Relaxed structures: amorphous Zr68La32 oxynitride with 15% N

A learned potential made each cell by melting and quenching, and DFT then relaxed it at 0 K.

A cell of the glass, with its volume free (La12N10O55Zr26), relaxed in r2SCAN+rVV10:
103
Lattice="11.4011 0 0 0 11.4011 0 0 0 11.4011" pbc="T T T"
O 1.577 5.549 0.038
La 4.616 1.939 0.121
O 5.065 6.874 0.127
Zr 5.966 10.28 0.215
Zr 0.465 3.96 0.559
Zr 2.578 9.798 0.712
Zr 0.473 7.042 1.056
La 10.37 0.501 1.171
O 7.91 9.595 1.318
O 4.645 9.139 1.425
N 5.95 0.433 1.548
O 8.659 2.483 1.582
O 6.156 5.139 1.553
O 9.807 7.623 1.618
O 0.62 2.244 1.672
La 8.673 5.269 1.752
N 11.203 5.222 2.049
O 3.562 2.794 2.091
O 10.699 9.945 2.119
Zr 5.477 7.178 2.205
O 2.216 11.1 2.364
O 1.505 8.253 2.474
O 3.804 6.111 2.627
Zr 7.296 1.299 2.794
O 7.543 7.267 2.809
Zr 4.871 4.254 2.978
Zr 8.991 8.988 2.956
Zr 1.994 1.825 3.228
La 4.438 10.747 3.326
O 8.978 0.224 3.464
O 6.294 2.84 3.52
Zr 0.761 9.965 3.604
O 8.681 4.949 3.969
O 4.964 8.482 3.976
O 5.855 5.804 4.136
O 6.351 0.174 4.41
N 0.496 0.53 4.406
O 1.525 3.336 4.402
La 10.838 4.385 4.393
La 2.875 7.359 4.394
O 3.39 1.097 4.568
O 10.552 9.127 4.569
O 4.097 3.841 4.747
Zr 7.599 6.392 4.841
O 8.083 8.6 4.85
O 2.318 9.64 4.93
Zr 10.024 0.661 5.222
O 1.091 5.727 5.493
La 5.449 2.07 5.778
O 9.765 6.615 5.936
La 6.056 9.562 5.915
Zr 2.621 4.274 5.999
N 9.975 2.533 6.081
O 3.656 6.161 6.189
O 7.091 4.485 6.322
La 2.087 0.205 6.383
Zr 9.552 8.661 6.388
O 6.56 7.194 6.552
O 9.95 10.729 6.715
O 4.544 0.052 6.849
Zr 5.36 5.447 6.998
O 7.337 1.633 7.217
O 1.657 2.792 7.156
Zr 0.154 6.183 7.197
Zr 8.418 3.283 7.313
N 4.231 3.715 7.365
O 11.391 8.163 7.426
O 7.822 9.413 7.415
N 10.405 4.693 8.047
O 1.886 5.376 8.223
O 5.167 9.12 8.214
Zr 11.301 2.7 8.262
O 0.35 0.648 8.431
Zr 6.776 7.845 8.606
O 2.414 10.534 8.578
O 8.782 7.312 8.666
Zr 4.469 10.912 8.819
La 8.433 11.336 8.767
Zr 2.954 3.587 8.944
N 5.567 6.18 8.915
O 9.376 2.208 8.952
O 3.565 1.606 9.255
O 7.836 4.293 9.321
La 0.371 9.25 9.438
Zr 9.395 5.622 9.597
O 6.167 0.078 9.855
Zr 1.758 0.758 9.883
N 1.115 2.777 10.014
La 3.24 6.704 10.137
O 9.749 9.797 10.249
O 7.052 8.938 10.344
O 4.105 4.289 10.472
Zr 6.083 5.197 10.73
O 10.591 7.086 10.656
Zr 8.415 2.685 10.856
O 8.702 0.751 10.979
N 3.838 10.91 10.962
O 9.942 4.127 11.13
O 7.898 6.349 11.076
N 1.768 8.267 11.073
O 6.514 3.162 11.211
Zr 8.83 8.331 11.212
O 0.948 10.979 11.268

A cell of the glass, with its volume free (La12N10O55Zr26), relaxed in r2SCAN+rVV10:
103
Lattice="11.3527 0 0 0 11.3527 0 0 0 11.3527" pbc="T T T"
Zr 2.845 0.84 0.059
O 6.481 4.087 0.074
O 10.145 5.258 0.18
O 7.375 6.645 0.172
Zr 8.426 8.348 0.211
Zr 0.838 9.549 0.408
Zr 0.377 6.431 0.465
O 6.656 9.275 0.537
O 7.044 0.975 0.691
Zr 8.26 4.802 0.739
O 9.165 2.826 0.764
O 3.886 8.503 0.859
O 1.34 2.039 1.012
O 4.005 2.404 1
O 4.62 11.317 1.008
Zr 5.423 7.219 1.142
O 10.705 10.532 1.623
O 2.05 10.847 1.551
O 0.893 7.981 1.845
O 4.372 5.743 2.009
Zr 8.555 1.415 2.147
Zr 5.427 1.622 2.198
La 2.691 4.027 2.16
O 8.815 8.082 2.203
O 0.466 5.375 2.296
O 8.378 5.236 2.665
La 3.933 9.803 2.823
O 7.156 2.517 2.936
La 0.806 0.74 3.09
N 5.651 7.938 3.082
O 8.293 10.938 3.054
Zr 9.808 9.53 3.155
O 10.017 1.836 3.521
O 5.588 0.043 3.623
Zr 0.987 6.792 3.691
O 4.531 2.584 3.799
La 10.009 4.133 4.018
Zr 4.255 6.62 3.972
O 2.614 8.111 4.011
O 1.79 2.729 4.149
N 2.537 5.431 4.12
La 7.609 6.872 4.167
O 10.753 8.017 4.424
O 2.699 11.29 4.448
N 10.757 10.729 4.719
O 8.25 9.019 4.904
Zr 7.09 10.777 4.869
O 5.661 5.535 4.967
Zr 3.288 1.644 5.203
O 0.097 5.451 5.193
O 7.787 1.246 5.372
La 6.316 3.354 5.467
O 8.344 4.757 5.567
Zr 9.811 0.869 5.728
Zr 1.818 4.438 5.82
O 4.528 7.669 5.86
Zr 10.288 9.157 6.138
O 10.512 2.821 6.152
La 2.598 8.788 6.326
O 3.908 4.114 6.372
O 5.951 10.239 6.502
O 4.829 1.539 6.665
O 2.029 2.22 6.693
O 2.238 6.202 6.83
N 8.934 10.642 6.933
Zr 4.543 6.053 7.04
O 9.395 7.66 7.402
O 11.212 0.415 7.455
N 0.479 9.118 7.592
O 3.134 10.78 7.589
La 9.344 5.29 7.687
Zr 0.171 2.412 7.85
N 6.436 6.358 7.874
La 7.161 8.627 7.854
Zr 5.051 11.329 7.959
N 1.088 4.185 8.231
O 3.344 7.679 8.356
La 3.602 2.947 8.512
O 5.959 3.515 8.563
Zr 1.371 10.902 8.707
Zr 9.363 11.224 8.845
Zr 1.848 5.982 8.922
O 3.892 5.186 8.953
O 11.111 6.363 9.134
Zr 10.609 8.294 9.124
O 7.159 0.223 9.156
N 9.826 1.986 9.164
O 5.243 9.675 9.357
O 1.641 1.516 9.557
O 8.215 4.789 9.613
Zr 6.097 5.368 9.633
N 8.679 9.206 9.642
O 4.575 0.949 9.817
La 7.49 2.476 9.944
O 11.112 10.359 9.964
Zr 3.618 8.516 10.147
N 2.409 10.308 10.412
O 5.002 6.962 10.468
O 1.605 7.729 10.493
La 11.27 3.185 10.93
Zr 6.028 10.888 10.923
O 1.6 5.015 11.01
O 10.514 8.104 11.269

A cell of the glass, with its volume free (La11N9O53Zr25), relaxed in r2SCAN+rVV10:
98
Lattice="11.1197 0 0 0 11.1197 0 0 0 11.1197" pbc="T T T"
O 10.093 0.446 0.039
Zr 4.965 1.208 0.043
La 8.716 2.781 0.146
O 3.924 8.436 0.183
O 6.816 8.009 0.284
N 3.722 3.003 0.44
O 9.491 7.239 0.422
O 6.811 4.534 0.567
O 3.236 0.35 0.982
Zr 7.629 6.317 1.136
O 0.961 9.96 1.107
O 5.998 10.571 1.134
O 9.394 4.811 1.579
Zr 10.877 6.234 1.634
O 0.657 2.058 1.833
O 5.949 2.173 1.758
Zr 5.316 8.723 1.767
O 1.809 7.045 1.887
Zr 2.622 1.945 2.043
Zr 10.611 0.328 2.098
O 9.003 1.699 2.111
Zr 5.344 4.146 2.063
N 5.412 6.419 2.122
O 8.959 10.122 2.231
Zr 1.598 8.924 2.813
O 3.641 9.114 2.922
O 8.027 6.893 3.035
La 7.037 0.675 3.083
O 3.581 3.531 3.089
O 10.652 7.973 3.062
O 6.452 8.97 3.531
La 10.216 3.398 3.602
O 0.17 5.545 3.567
Zr 8.636 8.765 3.718
O 0.604 10.399 3.674
N 2.948 0.895 3.883
La 2.671 5.628 3.891
N 6.112 4.493 3.969
Zr 6.15 6.53 4.135
O 10.493 1.146 4.202
O 8.232 2.419 4.509
O 1.336 2.997 4.617
O 1.776 8.013 4.674
Zr 3.761 2.5 4.935
Zr 1.291 0.741 5.044
O 4.308 6.922 4.966
O 5.616 1.803 5.073
Zr 0.055 7.104 5.091
O 8.377 10.478 5.07
La 4.134 9.373 5.337
O 9.339 7.873 5.365
Zr 6.835 3.4 5.642
O 3.359 4.298 5.731
Zr 9.195 1.115 5.83
O 1.262 5.678 5.941
O 6.734 7.38 6.06
O 10.507 2.764 6.314
O 8.385 4.754 6.272
O 2.166 10.366 6.286
O 2.489 1.87 6.575
Zr 1.253 3.783 6.642
O 5.868 4.51 7.125
O 0.097 7.91 7.142
O 10.469 0.171 7.176
N 7.762 1.979 7.174
La 3.831 5.935 7.298
La 9.024 9.25 7.258
O 4.922 10.948 7.263
Zr 7.352 6.13 7.477
O 3.588 8.332 7.474
Zr 1.675 8.969 7.826
Zr 9.292 3.568 7.864
O 10.947 4.707 8.045
Zr 3.27 0.776 8.19
O 2.484 4.223 8.224
Zr 6.434 0.887 8.311
O 8.535 7.387 8.512
O 5.743 6.523 8.719
O 7.271 10.172 8.854
N 4.701 1.998 8.992
O 8.091 4.644 9.103
N 1.747 10.63 9.06
La 5.427 8.734 9.225
Zr 10.971 0.529 9.25
O 9.828 2.254 9.275
La 10.677 6.653 9.291
O 10.208 9.651 9.285
O 1.47 1.992 9.431
La 5.679 4.14 9.572
N 1.726 7.939 9.732
O 4.263 10.706 9.888
O 3.689 5.378 10.115
Zr 2.184 3.738 10.171
O 6.91 1.585 10.267
Zr 2.487 9.935 10.829
La 8.629 9.606 10.947
N 0.96 5.302 11.106
Zr 2.608 6.719 11.081

A cell of the glass, with its volume free (La13N9O54Zr24), relaxed in r2SCAN+rVV10:
100
Lattice="11.3951 0 0 0 11.3951 0 0 0 11.3951" pbc="T T T"
Zr 7.399 8.479 0.14
O 5.677 4.708 0.285
La 9.067 2.025 0.371
La 5.132 0.466 0.607
N 11.052 8.75 0.829
O 10.208 0.071 1.132
O 2.823 1.372 1.149
O 8.311 6.813 1.102
La 3.115 3.887 1.24
N 5.601 7.231 1.403
O 8.247 3.927 1.521
Zr 0.761 0.932 1.683
Zr 6.938 5.449 1.652
La 10.585 6.404 1.727
O 10.932 2.571 1.799
O 8.027 9.604 1.884
O 1.173 4.951 2.201
O 7.256 1.051 2.44
Zr 10.144 9.733 2.412
N 4.975 10.581 2.796
O 4.577 3.246 2.98
O 0.517 10.855 3.027
La 4.471 8.043 3.324
Zr 6.921 10.682 3.301
Zr 0.309 3.667 3.437
N 1.494 1.929 3.58
N 10.214 8.041 3.593
La 3.72 1.2 3.703
La 8.35 2.954 3.715
O 10.021 4.899 3.726
O 6.849 5.055 3.651
O 9.487 11.19 4.215
O 2.216 7.74 4.438
O 6.578 8.478 4.504
O 4.267 6.007 4.603
La 8.41 6.686 4.663
Zr 0.273 0.591 4.796
Zr 5.143 4.235 4.758
O 10.494 2.365 4.901
Zr 0.37 8.112 4.994
O 6.623 2.66 5.261
O 1.016 4.469 5.292
O 6.86 11.005 5.394
O 0.649 10.024 5.46
O 3.91 2.648 5.564
O 10.428 6.715 5.933
O 8.655 4.345 5.955
Zr 8.784 0.068 6.053
O 1.981 0.815 6.077
Zr 10.566 4.687 6.291
Zr 2.039 3.016 6.39
Zr 6.612 9.033 6.467
O 5.944 4.907 6.573
La 2.997 6.812 6.566
O 10.729 0.209 6.798
O 7.737 7.311 6.974
Zr 7.244 3.336 7.101
O 0.9 8.112 7.069
O 3.012 4.605 7.154
O 8.531 9.809 7.158
La 4.296 0.781 7.357
O 8.593 1.639 7.402
N 5.051 7.913 7.389
Zr 1.153 10.253 7.474
O 0.191 3.312 7.58
O 3.087 9.943 7.785
O 5.885 10.449 7.855
O 10.105 5.491 8.142
La 9.873 7.801 8.146
Zr 6.285 6.308 8.164
O 5.971 2.149 8.268
O 2.814 2.358 8.261
Zr 10.556 1.546 8.462
O 0.984 0.581 8.745
O 7.267 4.498 8.835
O 1.486 5.766 8.922
Zr 2.95 4.293 9.232
O 4.755 5.277 9.217
O 0.2 9.299 9.19
Zr 4.712 9.277 9.154
La 7.521 11.341 9.273
Zr 11.215 4.58 9.577
O 3.935 0.015 9.805
O 9.94 3.065 9.822
N 9.642 0.441 9.855
N 6.295 7.541 9.899
Zr 5.906 3.348 10.062
Zr 2.373 1.322 10.18
O 8.824 9.152 10.243
O 1.363 3.278 10.345
N 4.027 2.816 10.548
La 1.374 7.54 10.506
O 3.572 8.269 10.47
O 10.94 6.063 10.839
O 6.115 10.083 10.802
Zr 10.706 10.311 10.782
O 6.839 1.718 10.87
Zr 4.773 6.617 11.034
O 1.082 0.042 11.24
O 2.925 5.675 11.16

A cell of the glass, with its volume free (La12N10O55Zr26), relaxed in r2SCAN+rVV10:
103
Lattice="11.3694 0 0 0 11.3694 0 0 0 11.3694" pbc="T T T"
O 0.548 5.209 0.018
Zr 0.619 1.53 0.147
N 7.992 5.297 0.293
O 9.714 8.588 0.259
La 2.508 6.692 0.622
La 8.312 10.682 0.732
O 5.032 7.332 0.856
O 2.551 2.429 0.957
Zr 3.512 0.515 1.123
O 1.04 8.572 1.228
La 6.652 2.463 1.592
O 3.75 9.835 1.571
O 11.182 2.24 1.921
O 5.424 4.418 1.925
Zr 10.587 8.286 2.07
N 1.573 0.026 2.238
Zr 8.458 5.683 2.246
O 6.463 9.854 2.191
Zr 3.543 3.589 2.308
La 0.289 4.415 2.504
N 2.446 5.28 2.536
O 7.916 0.766 2.648
N 4.687 1.408 2.677
O 9.308 9.667 2.712
Zr 5.467 8.141 2.834
O 7.124 6.937 2.873
Zr 2.126 9.532 2.9
N 10.307 6.445 2.961
O 3.327 7.751 3.049
N 8.372 3.834 3.05
Zr 0.721 1.277 3.566
Zr 6.01 11.358 3.639
O 2.155 2.736 3.688
O 0.321 8.713 3.783
Zr 8.881 2.157 4.111
O 10.259 0.544 4.179
Zr 3.227 6.177 4.343
O 6.725 2.058 4.358
O 4.021 4.142 4.404
O 5.235 9.536 4.377
O 5.212 6.58 4.519
O 10.952 3.179 4.626
La 6.314 4.509 4.556
Zr 9.197 10.219 4.645
O 2.433 10.017 4.858
Zr 10.988 7.078 4.966
O 1.329 5.804 5.205
Zr 3.483 2.254 5.304
O 7.516 11.095 5.261
O 9.354 8.268 5.411
O 1.633 0.995 5.46
O 4.797 0.518 5.585
O 8.461 2.555 6.112
O 3.544 7.832 6.075
Zr 4.079 9.768 6.137
Zr 0.561 4.036 6.248
O 10.321 5.549 6.262
Zr 6.548 1.523 6.419
O 10.264 10.535 6.411
Zr 1.066 10.625 6.373
O 5.222 3.002 6.455
O 7.376 5.31 6.467
O 0.466 8.398 6.453
O 2.387 3.183 6.682
La 5.827 6.929 7.183
Zr 8.889 4.319 7.253
Zr 9.966 8.73 7.448
O 10.725 3.21 7.646
N 2.67 10.347 7.626
O 5.449 9.258 7.715
O 3.978 5.912 7.841
O 8.06 8.046 7.844
La 2.091 7.348 7.925
O 0.481 0.313 8.169
N 7.03 0.527 8.218
O 1.261 5.101 8.21
Zr 7.223 9.887 8.506
La 9.714 1.069 8.617
O 7.845 3.105 8.576
O 4.205 1.705 8.783
La 3.523 3.984 8.759
O 9.3 10.124 8.847
Zr 2.379 0.716 8.889
O 10.937 7.86 8.966
O 9.493 5.06 9.204
O 1.415 2.603 9.741
Zr 0.119 4.297 9.667
O 6.306 6.507 9.665
Zr 5.998 1.521 9.803
La 8.613 7.18 10.11
O 2.596 8.198 10.094
Zr 8.372 3.619 10.428
O 7.039 9.338 10.386
La 0.45 9.568 10.448
O 10.292 2.808 10.541
O 6.104 3.491 10.611
N 2.107 0.051 10.734
La 4.644 9.289 10.772
O 3.804 5.093 10.884
O 7.909 1.6 10.969
O 10.603 0.124 11.093
N 5.22 0.34 11.206
Zr 5.712 5.536 11.313

A cell of the glass, with its volume free (La12N10O55Zr26), relaxed in r2SCAN+rVV10:
103
Lattice="11.3949 0 0 0 11.3949 0 0 0 11.3949" pbc="T T T"
Zr 8.195 3.017 0.139
N 9.794 4.477 0.14
O 3.197 0.749 0.199
N 0.751 3.233 0.269
O 3.285 9.367 0.308
Zr 0.422 5.405 0.365
Zr 3.485 7.372 0.465
La 6.956 9.443 0.495
O 0.804 10.271 0.905
O 7.172 4.838 1.023
O 4.596 5.706 1.157
Zr 4.925 0.812 1.356
O 6.514 2.321 1.416
O 9.033 8.83 1.462
N 9.235 1.923 1.556
O 11.118 6.882 1.601
O 3.965 2.732 1.721
Zr 10.792 3.124 1.995
Zr 5.455 4.08 2.077
La 8.621 6.541 2.14
O 6.591 7.63 2.089
Zr 2.355 9.964 2.243
O 6.83 11.177 2.151
O 1.136 4.859 2.317
N 2.771 7.796 2.431
N 4.002 11.1 2.851
Zr 7.766 1.341 2.98
O 9.713 4.491 3.137
La 10.257 9.984 3.095
O 0.266 1.99 3.395
Zr 1.366 6.637 3.478
La 5.005 7.61 3.744
La 2.442 3.149 3.844
N 1.104 10.37 3.808
O 7.356 3.221 3.913
N 4.808 4.277 3.971
O 9.224 0.476 4.225
O 0.075 7.912 4.323
O 8.859 8.99 4.548
O 6.317 1.034 4.64
O 2.068 5.227 4.825
Zr 4.561 11.293 4.826
Zr 8.868 4.259 4.932
O 5.523 9.504 4.949
O 7.883 6.033 5.031
Zr 11.049 1.274 5.235
O 2.687 7.718 5.24
Zr 5.626 3.046 5.293
O 3.914 1.863 5.377
Zr 1.448 9.389 5.548
O 10.485 5.239 5.728
N 1.124 2.529 5.918
O 5.034 6.694 5.897
La 7.678 10.485 5.86
La 9.86 7.483 6.003
O 9.79 2.753 6.073
O 3.089 10.498 6.098
O 0.414 11.195 6.417
Zr 3.176 5.969 6.477
O 7.267 3.829 6.735
Zr 6.718 6.086 6.822
Zr 0.209 4.027 6.947
O 4.615 4.226 6.925
O 5.579 11.236 7.046
O 6.827 8.093 7.055
O 0.41 8.477 7.19
O 9.085 0.618 7.321
O 1.246 5.688 7.408
La 4.623 8.959 7.362
O 9.056 9.238 7.414
La 2.436 1.237 7.46
Zr 8.601 2.393 7.975
O 8.617 6.461 7.959
N 3.207 7.249 8.099
La 10.665 10.542 8.411
O 10.13 3.846 8.484
O 6.732 1.869 8.589
Zr 5.637 3.629 8.644
O 1.292 3.228 8.696
O 5.995 5.792 8.719
Zr 1.346 7.306 8.7
Zr 7.903 8.39 8.832
O 4.211 2.09 8.918
Zr 5.473 0.24 9.047
O 3.57 10.786 8.982
O 6.393 9.688 9.188
N 0.857 0.695 9.575
O 7.631 4.087 9.714
Zr 9.258 5.427 9.676
O 1.027 9.137 9.706
O 9.219 1.896 9.945
Zr 11.265 2.466 9.962
O 11.002 6.5 9.976
O 9.1 9.5 10.064
O 5.036 4.112 10.513
Zr 2.157 10.73 10.499
O 8.004 6.926 10.572
O 2.041 6.373 10.842
La 2.996 2.95 10.86
Zr 6.138 5.873 10.851
O 5.276 7.653 10.896
O 5.827 0.123 11.071
La 10.793 8.62 11.374
